Relaxed structures: β-Ga2O3/β-Al1.5Ga0.5O3 on β-Al0.25Ga1.75O3(010)

Each layer is strained to the substrate's lattice, and an alloy is one ordered cell. In a superlattice, the layers' middles were held while the interfaces relaxed.

A superlattice of the two layers (Al21Ga35O84), relaxed in r2SCAN:
140
Lattice="5.785 0 0 -2.9179 11.8439 0 0 0 20.8207" pbc="T T T"
O 0.148 1.867 0.024
O 2.797 2.045 0.007
O 0.13 9.814 0.006
O 2.686 9.926 0.023
O 4.284 0.069 1.434
O 1.576 3.805 1.441
O 4.12 3.982 1.438
Ga -0.022 4.815 1.437
Ga 2.869 6.987 1.436
Al 1.382 1.849 1.456
O -1.297 7.867 1.489
O 1.304 8.031 1.495
Al 1.483 10.011 1.466
O -1.405 11.819 1.49
Al 4.348 1.07 2.894
O 0.169 1.857 2.905
O 2.782 2.03 2.901
Al 2.939 4 2.901
O 0.045 5.939 2.888
O 2.813 5.885 2.9
Al -0.067 7.833 2.907
O 0.088 9.822 2.897
O 2.692 10.009 2.905
Al -1.479 10.77 2.905
O 4.278 0.075 4.352
Al 1.381 1.821 4.352
O 1.575 3.801 4.352
O 4.133 3.97 4.352
Ga -0.017 4.834 4.352
Ga 2.884 7.01 4.352
O -1.266 7.874 4.352
O 1.292 8.043 4.352
Al 1.487 10.023 4.352
O -1.411 11.769 4.352
Al 4.347 1.074 5.803
O 0.175 1.843 5.803
O 2.778 2.023 5.803
Al 2.936 3.998 5.803
O 2.818 5.892 5.803
O 0.049 5.952 5.803
Al -0.069 7.845 5.803
O 0.089 9.821 5.803
O 2.692 10.001 5.803
Al -1.48 10.77 5.803
O 4.271 0.062 7.249
Al 1.382 1.824 7.244
O 1.576 3.809 7.251
O 4.132 3.99 7.251
Ga -0.014 4.841 7.263
Ga 2.886 7.005 7.262
O -1.265 7.87 7.255
O 1.292 8.039 7.251
Al 1.486 10.016 7.252
O -1.414 11.764 7.26
Al 4.332 1.058 8.701
O 0.136 1.859 8.656
O 2.798 2.039 8.673
Al 2.944 4.012 8.701
O 2.824 5.899 8.726
O 0.05 5.957 8.723
Al -0.068 7.841 8.705
O 0.085 9.809 8.712
O 2.689 9.985 8.706
Al -1.485 10.749 8.703
O 4.282 0.032 10.142
O 1.579 3.858 10.136
O 4.158 3.971 10.142
O -1.285 7.874 10.141
O 1.302 8.035 10.133
O -1.421 11.76 10.144
Ga 1.352 1.848 10.167
Ga -0.013 4.851 10.186
Ga 2.875 7.013 10.185
Al 1.485 9.988 10.159
O 0.131 9.807 11.641
O 2.674 9.919 11.627
Ga 4.326 1.046 11.674
O 0.145 1.935 11.683
O 2.748 2.039 11.687
Ga 2.975 4.035 11.679
O 0.037 5.886 11.7
O 2.834 5.971 11.695
Ga -0.102 7.818 11.676
Ga -1.48 10.754 11.675
O 4.289 0.038 13.209
Ga 1.352 1.874 13.201
O 1.576 3.867 13.2
O 4.176 3.968 13.203
Ga -0.005 4.846 13.21
Ga 2.877 6.998 13.211
O -1.31 7.895 13.199
O 1.293 7.98 13.198
Ga 1.519 9.963 13.191
O -1.435 11.786 13.196
Ga 4.333 1.07 14.726
O 0.151 1.952 14.726
O 2.751 2.05 14.726
Ga 2.974 4.039 14.726
O 0.032 5.878 14.726
O 2.836 5.966 14.726
Ga -0.107 7.805 14.726
O 0.116 9.794 14.726
O 2.717 9.892 14.726
Ga -1.466 10.774 14.726
O 4.295 0.044 16.25
Ga 1.352 1.883 16.25
O 1.575 3.872 16.25
O 4.175 3.97 16.25
Ga -0.007 4.852 16.25
Ga 2.874 6.992 16.25
O -1.308 7.874 16.25
O 1.292 7.972 16.25
Ga 1.515 9.961 16.25
O -1.427 11.8 16.25
Ga 4.333 1.066 17.78
O 0.148 1.961 17.778
O 2.749 2.049 17.771
Ga 2.98 4.025 17.78
O 0.026 5.869 17.774
O 2.829 5.95 17.762
Ga -0.103 7.805 17.775
O 0.12 9.798 17.775
O 2.708 9.908 17.778
Ga -1.464 10.767 17.764
O 4.299 0.094 19.339
Ga 1.346 1.869 19.311
O 1.581 3.853 19.346
O 4.144 3.962 19.338
Ga -0.02 4.823 19.283
Ga 2.868 6.971 19.285
O -1.324 7.884 19.283
O 1.296 7.98 19.287
Ga 1.514 9.99 19.304
O -1.419 11.794 19.279
Al 4.337 1.08 20.805
Al 2.943 4.005 20.795
O 0.039 5.885 20.77
O 2.824 5.897 20.773
Ga -0.1 7.814 20.791
Ga -1.476 10.776 20.803
